Relaxed structures from a DFT study of these cases:
- a 2-atom In cluster on bare tetragonal W2N(001), of the β-Mo2N type
- a single In adatom on bare tetragonal W2N(001), of the β-Mo2N type
- a 3-atom In cluster on bare tetragonal W2N(001), of the β-Mo2N type
- a 4-atom In cluster on bare tetragonal W2N(001), of the β-Mo2N type
- a 5-atom In cluster on bare tetragonal W2N(001), of the β-Mo2N type
- a 6-atom In cluster on bare tetragonal W2N(001), of the β-Mo2N type

They can include metastable forms and reference structures, such as a clean host or a free molecule. Learned potentials proposed many of the starting structures, and made any amorphous part.

A slab (In3N32W64), relaxed in RPBE with the first 48 atoms held:
99
Lattice="12.1025 0 0 0 12.1025 0 0 0 24.8" pbc="T T F"
W 3.026 0 2
W 9.077 0 2
W 0 3.026 2
W 6.051 3.026 2
W 3.026 6.051 2
W 9.077 6.051 2
W 0 9.077 2
W 6.051 9.077 2
N 4.538 1.513 2.143
N 10.59 1.513 2.143
N 1.513 4.538 2.143
N 7.564 4.538 2.143
N 4.538 7.564 2.143
N 10.59 7.564 2.143
N 1.513 10.59 2.143
N 7.564 10.59 2.143
W 0 0 2.286
W 6.051 0 2.286
W 3.026 3.026 2.286
W 9.077 3.026 2.286
W 0 6.051 2.286
W 6.051 6.051 2.286
W 3.026 9.077 2.286
W 9.077 9.077 2.286
W 1.513 1.513 3.96
W 7.564 1.513 3.96
W 4.538 4.538 3.96
W 10.59 4.538 3.96
W 1.513 7.564 3.96
W 7.564 7.564 3.96
W 4.538 10.59 3.96
W 10.59 10.59 3.96
N 3.026 0 4.103
N 9.077 0 4.103
N 0 3.026 4.103
N 6.051 3.026 4.103
N 3.026 6.051 4.103
N 9.077 6.051 4.103
N 0 9.077 4.103
N 6.051 9.077 4.103
W 4.538 1.513 4.246
W 10.59 1.513 4.246
W 1.513 4.538 4.246
W 7.564 4.538 4.246
W 4.538 7.564 4.246
W 10.59 7.564 4.246
W 1.513 10.59 4.246
W 7.564 10.59 4.246
W 12.1 0.003 6.054
N 1.504 1.505 6.129
N 7.566 1.516 6.117
N 4.527 4.536 6.14
N 10.586 4.537 6.117
N 1.512 7.558 6.132
N 7.567 7.576 6.139
N 4.544 10.591 6.132
N 10.598 10.599 6.128
W 6.069 0.008 6.214
W 3.001 3.018 6.233
W 9.063 3.039 6.159
W 12.095 6.033 6.215
W 6.045 6.058 6.206
W 3.023 9.079 6.207
W 9.085 9.102 6.233
W 3.039 0.01 6.407
W 6.045 3.026 6.406
W 0.036 3.059 6.405
W 3.03 6.057 6.412
W 9.077 6.058 6.406
W 6.046 9.073 6.412
W 12.092 9.063 6.407
W 9.044 12.067 6.405
W 4.554 1.507 8.086
W 10.587 1.516 8.088
W 1.492 4.536 8.142
W 7.55 4.553 8.073
W 10.595 7.549 8.086
W 4.538 7.564 8.081
W 1.503 10.599 8.096
W 7.566 10.611 8.141
N 0.001 12.101 8.139
W 7.577 1.467 8.205
W 1.592 1.603 8.217
W 10.636 4.526 8.206
W 4.575 4.551 8.171
W 7.551 7.528 8.171
W 1.531 7.601 8.164
W 10.5 10.511 8.216
W 4.502 10.571 8.164
N 9.011 3.092 8.328
N 0.01 6.1 8.449
N 6.002 12.092 8.448
N 3.106 3.068 8.489
N 6.033 6.07 8.524
N 9.034 8.997 8.488
N 3.04 9.063 8.513
In 9.111 0.085 10.277
In 12.018 2.992 10.277
In 0.263 11.84 10.614

A slab (In3N32W64, net moment 0.5 μB), relaxed in r2SCAN+rVV10 with the first 48 atoms held:
99
Lattice="12.1025 0 0 0 12.1025 0 0 0 24.8" pbc="T T F"
W 3.026 0 2
W 9.077 0 2
W 0 3.026 2
W 6.051 3.026 2
W 3.026 6.051 2
W 9.077 6.051 2
W 0 9.077 2
W 6.051 9.077 2
N 4.538 1.513 2.143
N 10.59 1.513 2.143
N 1.513 4.538 2.143
N 7.564 4.538 2.143
N 4.538 7.564 2.143
N 10.59 7.564 2.143
N 1.513 10.59 2.143
N 7.564 10.59 2.143
W 0 0 2.286
W 6.051 0 2.286
W 3.026 3.026 2.286
W 9.077 3.026 2.286
W 0 6.051 2.286
W 6.051 6.051 2.286
W 3.026 9.077 2.286
W 9.077 9.077 2.286
W 1.513 1.513 3.96
W 7.564 1.513 3.96
W 4.538 4.538 3.96
W 10.59 4.538 3.96
W 1.513 7.564 3.96
W 7.564 7.564 3.96
W 4.538 10.59 3.96
W 10.59 10.59 3.96
N 3.026 0 4.103
N 9.077 0 4.103
N 0 3.026 4.103
N 6.051 3.026 4.103
N 3.026 6.051 4.103
N 9.077 6.051 4.103
N 0 9.077 4.103
N 6.051 9.077 4.103
W 4.538 1.513 4.246
W 10.59 1.513 4.246
W 1.513 4.538 4.246
W 7.564 4.538 4.246
W 4.538 7.564 4.246
W 10.59 7.564 4.246
W 1.513 10.59 4.246
W 7.564 10.59 4.246
W 0.014 0.008 6.119
W 6.064 0.013 6.147
N 1.516 1.508 6.073
N 7.573 1.521 6.071
W 3.019 3.011 6.12
W 9.084 3.033 6.083
N 4.538 4.537 6.064
N 10.589 4.538 6.058
W 12.095 6.043 6.084
W 6.059 6.065 6.119
N 1.503 7.554 6.071
N 7.559 7.567 6.073
W 3.014 9.065 6.146
W 9.063 9.07 6.12
N 4.538 10.589 6.078
N 10.589 10.589 6.064
W 0.004 3.021 6.338
W 6.031 3.01 6.333
W 3.047 6.068 6.333
W 9.072 6.056 6.338
W 0.017 9.098 6.333
W 6.042 9.087 6.339
W 3.036 12.093 6.34
W 9.061 12.082 6.333
W 4.542 1.514 7.973
W 10.607 1.537 8.012
W 1.491 4.523 8.013
W 7.588 4.555 8.012
W 10.574 7.542 8.012
W 4.536 7.562 7.973
W 1.511 10.587 7.973
W 7.566 10.593 7.973
W 1.482 1.546 8.118
W 7.515 1.463 8.078
W 4.539 4.54 8.065
W 10.592 4.541 8.124
W 7.597 7.533 8.118
W 1.564 7.615 8.077
W 4.539 10.59 8.079
W 10.591 10.59 8.065
N 9.039 2.988 8.208
N 0.04 6.091 8.209
N 3.079 3.007 8.295
N 6.001 6.071 8.294
N 9.058 9.13 8.295
N 0.02 12.052 8.294
N 3.052 9.103 8.393
N 6.027 12.078 8.394
In 0.031 2.997 10.071
In 9.048 6.082 10.07
In 10.591 4.54 11.881

A slab (In3N32W64), relaxed in RPBE with the first 48 atoms held:
99
Lattice="12.1025 0 0 0 12.1025 0 0 0 24.8" pbc="T T F"
W 3.026 0 2
W 9.077 0 2
W 0 3.026 2
W 6.051 3.026 2
W 3.026 6.051 2
W 9.077 6.051 2
W 0 9.077 2
W 6.051 9.077 2
N 4.538 1.513 2.143
N 10.59 1.513 2.143
N 1.513 4.538 2.143
N 7.564 4.538 2.143
N 4.538 7.564 2.143
N 10.59 7.564 2.143
N 1.513 10.59 2.143
N 7.564 10.59 2.143
W 0 0 2.286
W 6.051 0 2.286
W 3.026 3.026 2.286
W 9.077 3.026 2.286
W 0 6.051 2.286
W 6.051 6.051 2.286
W 3.026 9.077 2.286
W 9.077 9.077 2.286
W 1.513 1.513 3.96
W 7.564 1.513 3.96
W 4.538 4.538 3.96
W 10.59 4.538 3.96
W 1.513 7.564 3.96
W 7.564 7.564 3.96
W 4.538 10.59 3.96
W 10.59 10.59 3.96
N 3.026 0 4.103
N 9.077 0 4.103
N 0 3.026 4.103
N 6.051 3.026 4.103
N 3.026 6.051 4.103
N 9.077 6.051 4.103
N 0 9.077 4.103
N 6.051 9.077 4.103
W 4.538 1.513 4.246
W 10.59 1.513 4.246
W 1.513 4.538 4.246
W 7.564 4.538 4.246
W 4.538 7.564 4.246
W 10.59 7.564 4.246
W 1.513 10.59 4.246
W 7.564 10.59 4.246
N 1.513 1.513 6.133
N 7.57 1.519 6.129
N 4.539 4.539 6.122
N 10.59 4.538 6.121
N 1.506 7.558 6.129
N 7.564 7.564 6.133
N 4.538 10.59 6.134
N 10.59 10.59 6.122
W 0.015 0.01 6.201
W 6.06 0.008 6.214
W 3.016 3.011 6.2
W 9.089 3.038 6.183
W 12.09 6.039 6.183
W 6.062 6.066 6.201
W 3.017 9.068 6.214
W 9.062 9.067 6.2
W 0.003 3.023 6.417
W 6.035 3.014 6.4
W 3.042 6.062 6.4
W 9.074 6.054 6.417
W 0.011 9.093 6.4
W 6.043 9.085 6.41
W 3.033 12.094 6.41
W 9.066 12.087 6.4
W 4.546 1.512 8.083
W 10.604 1.526 8.123
W 1.501 4.525 8.123
W 7.577 4.553 8.123
W 4.531 7.565 8.083
W 10.576 7.552 8.122
W 1.514 10.582 8.083
W 7.563 10.597 8.083
W 1.484 1.542 8.217
W 7.528 1.476 8.167
W 4.539 4.538 8.156
W 10.589 4.538 8.231
W 7.593 7.536 8.217
W 1.549 7.601 8.167
W 4.539 10.59 8.171
W 10.589 10.59 8.156
N 3.077 3.008 8.429
N 9.04 2.989 8.367
N 0.037 6.088 8.366
N 6 6.07 8.431
N 9.059 9.128 8.428
N 0.018 12.051 8.43
N 3.043 9.095 8.516
N 6.034 12.085 8.516
In 0.039 2.99 10.279
In 9.042 6.091 10.279
In 10.679 4.627 12.251

A slab (In4N32W64), relaxed in PBEsol with the first 48 atoms held:
100
Lattice="12.1025 0 0 0 12.1025 0 0 0 24.8" pbc="T T F"
W 3.026 0 2
W 9.077 0 2
W 0 3.026 2
W 6.051 3.026 2
W 3.026 6.051 2
W 9.077 6.051 2
W 0 9.077 2
W 6.051 9.077 2
N 4.538 1.513 2.143
N 10.59 1.513 2.143
N 1.513 4.538 2.143
N 7.564 4.538 2.143
N 4.538 7.564 2.143
N 10.59 7.564 2.143
N 1.513 10.59 2.143
N 7.564 10.59 2.143
W 0 0 2.286
W 6.051 0 2.286
W 3.026 3.026 2.286
W 9.077 3.026 2.286
W 0 6.051 2.286
W 6.051 6.051 2.286
W 3.026 9.077 2.286
W 9.077 9.077 2.286
W 1.513 1.513 3.96
W 7.564 1.513 3.96
W 4.538 4.538 3.96
W 10.59 4.538 3.96
W 1.513 7.564 3.96
W 7.564 7.564 3.96
W 4.538 10.59 3.96
W 10.59 10.59 3.96
N 3.026 0 4.103
N 9.077 0 4.103
N 0 3.026 4.103
N 6.051 3.026 4.103
N 3.026 6.051 4.103
N 9.077 6.051 4.103
N 0 9.077 4.103
N 6.051 9.077 4.103
W 4.538 1.513 4.246
W 10.59 1.513 4.246
W 1.513 4.538 4.246
W 7.564 4.538 4.246
W 4.538 7.564 4.246
W 10.59 7.564 4.246
W 1.513 10.59 4.246
W 7.564 10.59 4.246
W 6.057 6.045 5.995
W 6.057 0.015 6.125
N 1.523 1.514 6.069
N 7.561 1.52 6.065
W 3.048 3.032 6.144
W 9.09 3.013 6.103
N 4.548 4.547 6.073
N 10.583 4.542 6.065
W 12.087 6.046 6.125
N 1.507 7.566 6.065
N 7.556 7.555 6.073
W 3.018 9.084 6.133
W 9.071 9.054 6.143
N 4.537 10.595 6.065
N 10.589 10.58 6.069
W 0.011 12.092 6.129
W 0.003 3.021 6.314
W 6.022 3.002 6.316
W 3.009 6.042 6.313
W 9.1 6.081 6.316
W 0.021 9.097 6.321
W 6.061 9.094 6.312
W 3.006 12.081 6.321
W 9.081 12.1 6.314
W 4.569 1.514 8.026
W 10.604 1.499 7.969
W 1.494 4.547 7.969
W 7.561 4.542 8.01
N 6.05 6.053 8.03
W 10.588 7.534 8.026
W 4.55 7.553 7.985
W 1.51 10.593 7.983
W 7.555 10.609 7.969
W 1.482 1.515 8.063
W 7.543 1.525 8.092
W 4.442 4.452 8.109
W 10.577 4.56 8.092
W 1.547 7.579 8.058
W 7.651 7.66 8.108
W 4.524 10.555 8.058
W 10.588 10.62 8.062
N 9.137 2.965 8.233
N 2.946 2.988 8.331
N 0.044 6.055 8.292
N 3.011 9.091 8.347
N 9.114 9.157 8.33
N 6.047 12.058 8.292
N 0.013 12.089 8.35
In 6.013 2.996 10.055
In 9.107 6.09 10.055
In 5.702 6.4 10.408
In 7.603 4.5 11.847

A slab (In4N32W64), relaxed in PBEsol with the first 48 atoms held:
100
Lattice="12.1025 0 0 0 12.1025 0 0 0 24.8" pbc="T T F"
W 3.026 0 2
W 9.077 0 2
W 0 3.026 2
W 6.051 3.026 2
W 3.026 6.051 2
W 9.077 6.051 2
W 0 9.077 2
W 6.051 9.077 2
N 4.538 1.513 2.143
N 10.59 1.513 2.143
N 1.513 4.538 2.143
N 7.564 4.538 2.143
N 4.538 7.564 2.143
N 10.59 7.564 2.143
N 1.513 10.59 2.143
N 7.564 10.59 2.143
W 0 0 2.286
W 6.051 0 2.286
W 3.026 3.026 2.286
W 9.077 3.026 2.286
W 0 6.051 2.286
W 6.051 6.051 2.286
W 3.026 9.077 2.286
W 9.077 9.077 2.286
W 1.513 1.513 3.96
W 7.564 1.513 3.96
W 4.538 4.538 3.96
W 10.59 4.538 3.96
W 1.513 7.564 3.96
W 7.564 7.564 3.96
W 4.538 10.59 3.96
W 10.59 10.59 3.96
N 3.026 0 4.103
N 9.077 0 4.103
N 0 3.026 4.103
N 6.051 3.026 4.103
N 3.026 6.051 4.103
N 9.077 6.051 4.103
N 0 9.077 4.103
N 6.051 9.077 4.103
W 4.538 1.513 4.246
W 10.59 1.513 4.246
W 1.513 4.538 4.246
W 7.564 4.538 4.246
W 4.538 7.564 4.246
W 10.59 7.564 4.246
W 1.513 10.59 4.246
W 7.564 10.59 4.246
W 12.099 0.001 5.954
N 1.498 1.498 6.073
N 7.569 1.51 6.054
W 3.008 3.023 6.142
W 9.06 3.039 6.094
N 4.528 4.536 6.071
N 10.59 4.539 6.058
W 12.099 6.041 6.125
W 6.045 6.058 6.123
N 1.52 7.566 6.062
N 7.569 7.575 6.071
W 3.049 9.078 6.121
N 4.546 10.591 6.059
N 10.606 10.603 6.075
W 6.057 12.101 6.104
W 9.084 9.099 6.152
W 3.049 0.021 6.314
W 6.057 3.03 6.316
W 0.036 3.067 6.306
W 3.028 6.06 6.32
W 9.074 6.052 6.316
W 12.073 9.046 6.315
W 6.046 9.069 6.322
W 9.043 12.055 6.315
N 12.1 0.007 8.003
W 4.55 1.473 8.01
W 10.611 1.507 7.965
W 1.479 4.553 8.023
W 7.542 4.56 7.958
W 4.546 7.548 7.965
W 10.597 7.539 7.976
W 1.494 10.613 7.971
W 7.554 10.62 8.024
W 7.616 1.515 8.088
W 1.648 1.648 8.115
W 10.619 4.513 8.093
W 4.586 4.566 8.06
W 7.548 7.532 8.061
W 1.506 7.59 8.051
W 10.469 10.455 8.116
W 4.465 10.57 8.093
N 9.017 3.107 8.224
N 6.05 12.091 8.229
N 3.115 3.127 8.307
N 12.093 6.092 8.298
N 3.037 9.013 8.305
N 9.019 8.974 8.349
N 6.049 6.07 8.37
In 9.091 0.058 10.025
In 12.051 2.971 10.011
In 3.045 12.09 10.04
In 0.005 11.707 10.417

A slab (In4N32W64), relaxed in PBEsol with the first 48 atoms held:
100
Lattice="12.1025 0 0 0 12.1025 0 0 0 24.8" pbc="T T F"
W 3.026 0 2
W 9.077 0 2
W 0 3.026 2
W 6.051 3.026 2
W 3.026 6.051 2
W 9.077 6.051 2
W 0 9.077 2
W 6.051 9.077 2
N 4.538 1.513 2.143
N 10.59 1.513 2.143
N 1.513 4.538 2.143
N 7.564 4.538 2.143
N 4.538 7.564 2.143
N 10.59 7.564 2.143
N 1.513 10.59 2.143
N 7.564 10.59 2.143
W 0 0 2.286
W 6.051 0 2.286
W 3.026 3.026 2.286
W 9.077 3.026 2.286
W 0 6.051 2.286
W 6.051 6.051 2.286
W 3.026 9.077 2.286
W 9.077 9.077 2.286
W 1.513 1.513 3.96
W 7.564 1.513 3.96
W 4.538 4.538 3.96
W 10.59 4.538 3.96
W 1.513 7.564 3.96
W 7.564 7.564 3.96
W 4.538 10.59 3.96
W 10.59 10.59 3.96
N 3.026 0 4.103
N 9.077 0 4.103
N 0 3.026 4.103
N 6.051 3.026 4.103
N 3.026 6.051 4.103
N 9.077 6.051 4.103
N 0 9.077 4.103
N 6.051 9.077 4.103
W 4.538 1.513 4.246
W 10.59 1.513 4.246
W 1.513 4.538 4.246
W 7.564 4.538 4.246
W 4.538 7.564 4.246
W 10.59 7.564 4.246
W 1.513 10.59 4.246
W 7.564 10.59 4.246
W 6.058 6.045 5.991
W 6.056 0.016 6.126
N 1.524 1.513 6.069
N 7.562 1.52 6.064
W 3.049 3.032 6.142
W 9.087 3.015 6.096
N 4.548 4.548 6.073
N 10.583 4.541 6.064
W 12.086 6.047 6.126
N 1.507 7.564 6.064
N 7.555 7.554 6.072
W 3.022 9.081 6.127
W 9.07 9.054 6.142
N 4.538 10.596 6.064
N 10.589 10.579 6.069
W 0.008 12.095 6.127
W 0.005 3.022 6.315
W 6.021 3 6.318
W 3.01 6.04 6.315
W 9.103 6.082 6.317
W 0.022 9.097 6.321
W 6.062 9.092 6.314
W 3.006 12.081 6.322
W 9.081 12.098 6.315
W 4.568 1.516 8.022
W 10.602 1.5 7.964
W 1.494 4.546 7.966
W 7.562 4.54 8.005
N 6.051 6.052 8.026
W 10.587 7.535 8.021
W 4.549 7.553 7.984
W 1.51 10.593 7.977
W 7.557 10.609 7.966
W 1.481 1.512 8.06
W 7.541 1.518 8.089
W 4.445 4.449 8.106
W 10.584 4.561 8.09
W 1.548 7.577 8.055
W 7.653 7.657 8.106
W 4.525 10.554 8.055
W 10.591 10.621 8.06
N 9.139 2.963 8.22
N 2.945 2.987 8.33
N 0.046 6.057 8.297
N 3.01 9.093 8.345
N 9.115 9.158 8.329
N 6.046 12.057 8.297
N 0.014 12.088 8.353
In 6.014 2.993 10.054
In 9.11 6.089 10.054
In 5.696 6.407 10.399
In 7.593 4.51 11.841

A slab (In4N32W64, net moment 0.7 μB), relaxed in r2SCAN+rVV10 with the first 48 atoms held:
100
Lattice="12.1025 0 0 0 12.1025 0 0 0 24.8" pbc="T T F"
W 3.026 0 2
W 9.077 0 2
W 0 3.026 2
W 6.051 3.026 2
W 3.026 6.051 2
W 9.077 6.051 2
W 0 9.077 2
W 6.051 9.077 2
N 4.538 1.513 2.143
N 10.59 1.513 2.143
N 1.513 4.538 2.143
N 7.564 4.538 2.143
N 4.538 7.564 2.143
N 10.59 7.564 2.143
N 1.513 10.59 2.143
N 7.564 10.59 2.143
W 0 0 2.286
W 6.051 0 2.286
W 3.026 3.026 2.286
W 9.077 3.026 2.286
W 0 6.051 2.286
W 6.051 6.051 2.286
W 3.026 9.077 2.286
W 9.077 9.077 2.286
W 1.513 1.513 3.96
W 7.564 1.513 3.96
W 4.538 4.538 3.96
W 10.59 4.538 3.96
W 1.513 7.564 3.96
W 7.564 7.564 3.96
W 4.538 10.59 3.96
W 10.59 10.59 3.96
N 3.026 0 4.103
N 9.077 0 4.103
N 0 3.026 4.103
N 6.051 3.026 4.103
N 3.026 6.051 4.103
N 9.077 6.051 4.103
N 0 9.077 4.103
N 6.051 9.077 4.103
W 4.538 1.513 4.246
W 10.59 1.513 4.246
W 1.513 4.538 4.246
W 7.564 4.538 4.246
W 4.538 7.564 4.246
W 10.59 7.564 4.246
W 1.513 10.59 4.246
W 7.564 10.59 4.246
W 12.098 0.001 5.918
W 6.058 0 6.075
N 1.488 1.49 6.088
N 7.568 1.512 6.06
W 9.055 3.042 6.094
N 4.525 4.534 6.077
N 10.587 4.54 6.061
W 12.097 6.041 6.118
W 6.045 6.058 6.127
N 1.523 7.569 6.068
N 7.572 7.577 6.077
W 3.057 9.077 6.13
N 4.553 10.594 6.068
N 10.616 10.611 6.088
W 3.004 3.022 6.153
W 9.085 9.1 6.161
W 3.056 0.029 6.334
W 6.056 3.031 6.334
W 0.05 3.081 6.327
W 3.026 6.059 6.337
W 9.073 6.052 6.333
W 12.061 9.035 6.334
W 6.044 9.064 6.342
W 9.031 12.038 6.335
N 12.097 0.01 7.978
W 4.557 1.453 8.017
W 10.623 1.494 7.968
W 1.467 4.557 8.034
W 7.538 4.564 7.96
W 4.552 7.542 7.967
W 10.603 7.534 7.982
W 1.479 10.626 7.971
W 7.546 10.637 8.031
W 7.645 1.522 8.103
W 1.678 1.676 8.135
W 10.621 4.498 8.107
W 4.591 4.565 8.072
W 7.545 7.525 8.074
W 1.508 7.597 8.063
W 10.442 10.434 8.135
W 4.425 10.544 8.112
N 9.016 3.117 8.239
N 6.047 12.088 8.206
N 3.137 3.148 8.338
N 12.091 6.092 8.309
N 3.026 8.996 8.341
N 6.047 6.07 8.403
N 8.999 8.953 8.381
In 12.042 2.956 10.038
In 9.097 0.07 10.061
In 3.032 12.084 10.068
In 12.097 11.674 10.394

A slab (In4N32W64), relaxed in RPBE with the first 48 atoms held:
100
Lattice="12.1025 0 0 0 12.1025 0 0 0 24.8" pbc="T T F"
W 3.026 0 2
W 9.077 0 2
W 0 3.026 2
W 6.051 3.026 2
W 3.026 6.051 2
W 9.077 6.051 2
W 0 9.077 2
W 6.051 9.077 2
N 4.538 1.513 2.143
N 10.59 1.513 2.143
N 1.513 4.538 2.143
N 7.564 4.538 2.143
N 4.538 7.564 2.143
N 10.59 7.564 2.143
N 1.513 10.59 2.143
N 7.564 10.59 2.143
W 0 0 2.286
W 6.051 0 2.286
W 3.026 3.026 2.286
W 9.077 3.026 2.286
W 0 6.051 2.286
W 6.051 6.051 2.286
W 3.026 9.077 2.286
W 9.077 9.077 2.286
W 1.513 1.513 3.96
W 7.564 1.513 3.96
W 4.538 4.538 3.96
W 10.59 4.538 3.96
W 1.513 7.564 3.96
W 7.564 7.564 3.96
W 4.538 10.59 3.96
W 10.59 10.59 3.96
N 3.026 0 4.103
N 9.077 0 4.103
N 0 3.026 4.103
N 6.051 3.026 4.103
N 3.026 6.051 4.103
N 9.077 6.051 4.103
N 0 9.077 4.103
N 6.051 9.077 4.103
W 4.538 1.513 4.246
W 10.59 1.513 4.246
W 1.513 4.538 4.246
W 7.564 4.538 4.246
W 4.538 7.564 4.246
W 10.59 7.564 4.246
W 1.513 10.59 4.246
W 7.564 10.59 4.246
W -0.001 0.004 6.041
N 1.503 1.504 6.121
N 7.565 1.512 6.114
N 4.531 4.535 6.136
N 10.587 4.539 6.119
N 1.518 7.565 6.126
N 7.57 7.574 6.137
N 4.545 10.59 6.124
N 10.601 10.601 6.126
W 3.006 3.016 6.221
W 9.065 3.035 6.176
W 12.097 6.041 6.208
W 6.047 6.056 6.203
W 3.047 9.083 6.2
W 9.087 9.101 6.232
W 6.055 12.1 6.192
W 3.049 0.019 6.402
W 6.053 3.027 6.407
W 0.031 3.065 6.394
W 3.027 6.056 6.406
W 9.077 6.057 6.406
W 12.075 9.047 6.401
W 6.05 9.072 6.413
W 9.045 12.064 6.402
N 12.101 0.002 8.13
W 4.538 1.48 8.128
W 10.609 1.505 8.081
W 1.486 4.54 8.135
W 7.545 4.558 8.071
W 10.594 7.549 8.091
W 4.546 7.552 8.077
W 1.496 10.606 8.084
W 7.567 10.613 8.138
W 7.613 1.502 8.197
W 1.612 1.61 8.219
W 10.631 4.513 8.201
W 4.582 4.569 8.167
W 7.546 7.536 8.169
W 1.509 7.585 8.155
W 10.489 10.488 8.223
W 4.471 10.584 8.203
N 3.1 3.111 8.443
N 9.023 3.1 8.364
N 12.098 6.096 8.449
N 6.051 12.092 8.377
N 6.049 6.069 8.535
N 3.036 9.017 8.456
N 9.029 8.986 8.498
In 9.084 0.09 10.3
In 12.037 2.953 10.261
In 3.065 12.089 10.322
In 0.021 11.517 10.739

A slab (In4N32W64, net moment 0.1 μB), relaxed in r2SCAN+rVV10 with the first 48 atoms held:
100
Lattice="12.1025 0 0 0 12.1025 0 0 0 24.8" pbc="T T F"
W 3.026 0 2
W 9.077 0 2
W 0 3.026 2
W 6.051 3.026 2
W 3.026 6.051 2
W 9.077 6.051 2
W 0 9.077 2
W 6.051 9.077 2
N 4.538 1.513 2.143
N 10.59 1.513 2.143
N 1.513 4.538 2.143
N 7.564 4.538 2.143
N 4.538 7.564 2.143
N 10.59 7.564 2.143
N 1.513 10.59 2.143
N 7.564 10.59 2.143
W 0 0 2.286
W 6.051 0 2.286
W 3.026 3.026 2.286
W 9.077 3.026 2.286
W 0 6.051 2.286
W 6.051 6.051 2.286
W 3.026 9.077 2.286
W 9.077 9.077 2.286
W 1.513 1.513 3.96
W 7.564 1.513 3.96
W 4.538 4.538 3.96
W 10.59 4.538 3.96
W 1.513 7.564 3.96
W 7.564 7.564 3.96
W 4.538 10.59 3.96
W 10.59 10.59 3.96
N 3.026 0 4.103
N 9.077 0 4.103
N 0 3.026 4.103
N 6.051 3.026 4.103
N 3.026 6.051 4.103
N 9.077 6.051 4.103
N 0 9.077 4.103
N 6.051 9.077 4.103
W 4.538 1.513 4.246
W 10.59 1.513 4.246
W 1.513 4.538 4.246
W 7.564 4.538 4.246
W 4.538 7.564 4.246
W 10.59 7.564 4.246
W 1.513 10.59 4.246
W 7.564 10.59 4.246
W 6.058 6.045 5.964
W 6.058 0.021 6.131
N 1.529 1.516 6.076
N 7.566 1.523 6.068
W 9.088 3.015 6.077
N 10.58 4.537 6.067
N 4.556 4.557 6.084
W 12.082 6.045 6.13
N 7.546 7.547 6.083
N 1.503 7.563 6.07
W 3.022 9.08 6.133
N 4.54 10.6 6.07
N 10.587 10.574 6.076
W 0.011 12.092 6.132
W 3.054 3.033 6.151
W 9.069 9.048 6.151
W 0.006 3.022 6.33
W 6.005 2.987 6.338
W 3.017 6.046 6.333
W 9.114 6.097 6.338
W 0.031 9.105 6.341
W 6.056 9.086 6.333
W 2.997 12.071 6.341
W 9.08 12.097 6.33
W 4.565 1.508 8.034
W 10.595 1.508 7.963
W 7.568 4.534 8.003
W 1.493 4.55 7.967
N 6.059 6.043 8.005
W 4.565 7.537 7.998
W 10.594 7.537 8.033
W 1.51 10.593 7.985
W 7.552 10.61 7.968
W 1.462 1.514 8.073
W 7.519 1.512 8.104
W 4.417 4.421 8.124
W 10.59 4.583 8.104
W 1.56 7.581 8.068
W 7.681 7.685 8.124
W 4.521 10.541 8.068
W 10.588 10.64 8.073
N 9.139 2.963 8.196
N 0.057 6.065 8.319
N 6.037 12.045 8.32
N 2.92 2.967 8.359
N 3.013 9.089 8.377
N 9.135 9.182 8.359
N 0.013 12.089 8.383
In 5.996 2.982 10.079
In 9.121 6.107 10.079
In 5.774 6.326 10.377
In 7.774 4.329 11.782

A slab (In4N32W64), relaxed in RPBE with the first 48 atoms held:
100
Lattice="12.1025 0 0 0 12.1025 0 0 0 24.8" pbc="T T F"
W 3.026 0 2
W 9.077 0 2
W 0 3.026 2
W 6.051 3.026 2
W 3.026 6.051 2
W 9.077 6.051 2
W 0 9.077 2
W 6.051 9.077 2
N 4.538 1.513 2.143
N 10.59 1.513 2.143
N 1.513 4.538 2.143
N 7.564 4.538 2.143
N 4.538 7.564 2.143
N 10.59 7.564 2.143
N 1.513 10.59 2.143
N 7.564 10.59 2.143
W 0 0 2.286
W 6.051 0 2.286
W 3.026 3.026 2.286
W 9.077 3.026 2.286
W 0 6.051 2.286
W 6.051 6.051 2.286
W 3.026 9.077 2.286
W 9.077 9.077 2.286
W 1.513 1.513 3.96
W 7.564 1.513 3.96
W 4.538 4.538 3.96
W 10.59 4.538 3.96
W 1.513 7.564 3.96
W 7.564 7.564 3.96
W 4.538 10.59 3.96
W 10.59 10.59 3.96
N 3.026 0 4.103
N 9.077 0 4.103
N 0 3.026 4.103
N 6.051 3.026 4.103
N 3.026 6.051 4.103
N 9.077 6.051 4.103
N 0 9.077 4.103
N 6.051 9.077 4.103
W 4.538 1.513 4.246
W 10.59 1.513 4.246
W 1.513 4.538 4.246
W 7.564 4.538 4.246
W 4.538 7.564 4.246
W 10.59 7.564 4.246
W 1.513 10.59 4.246
W 7.564 10.59 4.246
N 1.523 1.516 6.134
N 7.564 1.52 6.129
N 4.549 4.546 6.132
N 10.582 4.538 6.129
W 6.058 6.044 6.086
N 1.506 7.561 6.126
N 7.556 7.554 6.132
N 4.541 10.596 6.126
N 10.586 10.579 6.134
W 6.059 0.018 6.207
W 3.052 3.034 6.223
W 9.082 3.02 6.185
W 12.084 6.043 6.207
W 9.068 9.05 6.222
W 3.024 9.078 6.199
W 0.003 12.099 6.203
W 0.005 3.021 6.402
W 6.029 3.005 6.411
W 3.013 6.043 6.4
W 9.098 6.074 6.41
W 0.02 9.095 6.404
W 6.059 9.089 6.4
W 3.007 12.083 6.405
W 9.081 12.098 6.402
W 4.561 1.516 8.139
W 10.603 1.5 8.079
W 1.499 4.545 8.077
W 7.561 4.541 8.142
W 10.587 7.541 8.139
W 4.543 7.559 8.104
W 1.51 10.592 8.087
W 7.558 10.604 8.077
W 1.483 1.506 8.166
W 7.53 1.518 8.201
W 4.456 4.45 8.216
W 10.585 4.572 8.201
N 6.045 6.057 8.171
W 1.544 7.58 8.158
W 7.652 7.647 8.216
W 4.523 10.558 8.158
W 10.597 10.619 8.166
N 9.138 2.964 8.367
N 0.05 6.06 8.444
N 6.043 12.052 8.444
N 2.946 2.986 8.478
N 3.006 9.097 8.499
N 9.116 9.156 8.478
N 0.014 12.088 8.513
In 6.014 2.989 10.29
In 9.113 6.089 10.289
In 5.616 6.487 10.649
In 7.544 4.559 12.249
